Relaxed surfaces of Ge4Te3Se (P2/c)

Miller indices refer to the conventional cell with roughly a = 7.3 Å, b = 8.6 Å, c = 7.3 Å, beta = 109.7°. A slab's termination, or an adsorbate's site, needn't be the most stable one. Unless it was free, the lattice is the bulk crystal's, which may come from another functional.

A (010) slab (8 Ge, 2 Se and 6 Te atoms), relaxed in RPBE with the first 8 atoms held:
16
Lattice="7.3479 0 0 -2.6036 6.8826 0 0 0 21.0897" pbc="T T F"
Ge 1.915 0.083 9.011
Ge 4.131 3.359 9.011
Te -0.651 1.721 9.341
Te 1.721 5.162 9.403
Te 3.023 1.721 11.687
Te -1.953 5.162 11.749
Ge 0.613 3.524 12.078
Ge 2.829 6.8 12.078
Te -1.953 5.162 7.166
Se 3.023 1.721 7.345
Ge 0.545 3.446 7.513
Ge 2.897 6.877 7.513
Ge 1.847 0.005 13.576
Ge 4.199 3.436 13.576
Se 1.721 5.162 13.745
Te -0.651 1.721 13.924

A (010) slab (8 Ge, 2 Se and 6 Te atoms), relaxed in RPBE with the first 8 atoms held:
16
Lattice="7.3479 0 0 -2.6036 6.8826 0 0 0 21.0897" pbc="T T F"
Te -1.953 5.162 5.916
Se 3.023 1.721 6.095
Ge 0.545 3.446 6.263
Ge 2.897 6.877 6.263
Ge 1.915 0.083 7.761
Ge 4.131 3.359 7.761
Te -0.651 1.721 8.091
Te 1.721 5.162 8.153
Te 3.023 1.721 10.614
Te -1.953 5.162 10.627
Ge 0.57 3.497 11.07
Ge 2.872 6.826 11.07
Ge 4.186 3.459 12.481
Ge -0.743 6.865 12.481
Se 1.721 5.162 12.704
Te -0.651 1.721 12.929

A (010) slab with H added as an adsorbate (8 Ge, 1 H, 2 Se and 6 Te atoms), relaxed in RPBE with the first 8 atoms held:
17
Lattice="7.3479 0 0 -2.6036 6.8826 0 0 0 21.0897" pbc="T T F"
Te -1.953 5.162 5.916
Se 3.023 1.721 6.095
Ge 0.545 3.446 6.263
Ge 2.897 6.877 6.263
Ge 1.915 0.083 7.761
Ge 4.131 3.359 7.761
Te -0.651 1.721 8.091
Te 1.721 5.162 8.153
Te 3.129 1.766 10.647
Te 5.358 5.011 10.66
Ge 5.388 0.053 11.054
Ge 0.409 3.507 11.06
Ge 1.395 0.271 12.188
Ge 3.924 3.611 12.565
Se 1.761 5.112 12.621
Te 6.62 1.743 13.023
H -0.524 6.659 13.531

A (010) slab with H added as an adsorbate (8 Ge, 1 H, 2 Se and 6 Te atoms), relaxed in RPBE with the first 8 atoms held:
17
Lattice="7.3479 0 0 -2.6036 6.8826 0 0 0 21.0897" pbc="T T F"
Te -1.953 5.162 5.916
Se 3.023 1.721 6.095
Ge 0.545 3.446 6.263
Ge 2.897 6.877 6.263
Ge 1.915 0.083 7.761
Ge 4.131 3.359 7.761
Te -0.651 1.721 8.091
Te 1.721 5.162 8.153
H 1.323 2.543 12.872
Te -1.388 4.51 13.109
Te 3.616 1.005 13.318
Ge 3.35 6.279 13.573
Ge 0.698 3.098 14.215
Ge 4.624 2.969 15.047
Ge -0.371 6.236 15.094
Se 2.534 4.551 15.305
Te -0.145 0.832 15.56

A (010) slab (8 Ge, 2 Se and 6 Te atoms), relaxed in RPBE with the first 8 atoms held:
16
Lattice="7.3479 0 0 -2.6036 6.8826 0 0 0 21.0897" pbc="T T F"
Te -1.953 5.162 5.916
Se 3.023 1.721 6.095
Ge 0.545 3.446 6.263
Ge 2.897 6.877 6.263
Ge 1.915 0.083 7.761
Ge 4.131 3.359 7.761
Te -0.651 1.721 8.091
Te 1.721 5.162 8.153
Te 3.002 1.729 10.586
Te -1.962 5.189 10.601
Ge 5.365 0.059 10.984
Ge 0.429 3.564 10.99
Ge 3.928 3.642 12.432
Ge 1.656 0.132 12.468
Se 1.756 5.145 12.606
Te 6.693 1.724 12.86
